Relaxed surfaces of Zn3I2O9 (R3)

Miller indices refer to the conventional cell with roughly a = 5.2 Å, c = 43.3 Å. A slab's termination, or an adsorbate's site, needn't be the most stable one. Unless it was free, the lattice is the bulk crystal's, which may come from another functional.

A (0001) slab (4 I, 18 O and 6 Zn atoms), relaxed in r2SCAN with the first 12 atoms held:
28
Lattice="5.248 0 0 -2.624 4.5449 0 0 0 26.8163" pbc="T T F"
I 2.624 1.515 11.227
Zn 0 0 11.262
O 1.807 0.253 12.483
O 4.125 1.438 12.483
O 1.94 2.853 12.483
Zn 0 3.03 12.769
Zn 2.624 1.515 14.186
O 0.704 1.692 14.838
O -1.511 3.09 14.838
O 0.807 4.308 14.838
Zn 0 0 15.657
I 0 3.03 16.027
I 0 0 7.167
O -0.664 1.519 7.868
O 1.64 3.21 7.868
O -0.976 4.36 7.868
Zn 0 3.03 9.129
O 3.421 0.111 10.281
O 1.01 1.527 10.281
O 3.441 2.907 10.281
O -0.707 1.601 16.953
O 1.591 3.132 16.953
O -0.883 4.357 16.953
I 0 0 18.89
O 0.774 1.356 19.842
Zn 2.624 1.515 19.773
O -1.837 3.196 19.842
O 1.063 4.537 19.842

A (0001) slab (4 I, 18 O and 6 Zn atoms), relaxed in r2SCAN with the first 10 atoms held:
28
Lattice="5.248 0 0 -2.624 4.5449 0 0 0 27.6883" pbc="T T F"
Zn 0 0 11.367
I 0 3.03 11.847
O 0.567 1.495 12.631
O -1.613 3.306 12.631
O 1.045 4.289 12.631
I 2.624 1.515 14.919
O 1.715 0.176 15.721
O 4.238 1.398 15.721
O 1.918 2.971 15.721
Zn 0 0 16.711
O 3.401 0.19 7.689
O 1.088 1.505 7.689
O 3.383 2.85 7.689
Zn 0 3.03 7.726
Zn 0 0 8.477
I 2.624 1.515 8.894
O 1.638 0.24 9.867
O 4.221 1.299 9.867
O 2.013 3.006 9.867
O 0.746 1.588 18.119
O -1.621 3.105 18.119
O 0.875 4.397 18.119
Zn 2.624 1.515 19.032
I 0 3.03 19.095
Zn 0 0 19.897
O -0.858 1.726 20.181
O 1.559 2.939 20.181
O -0.7 4.426 20.181
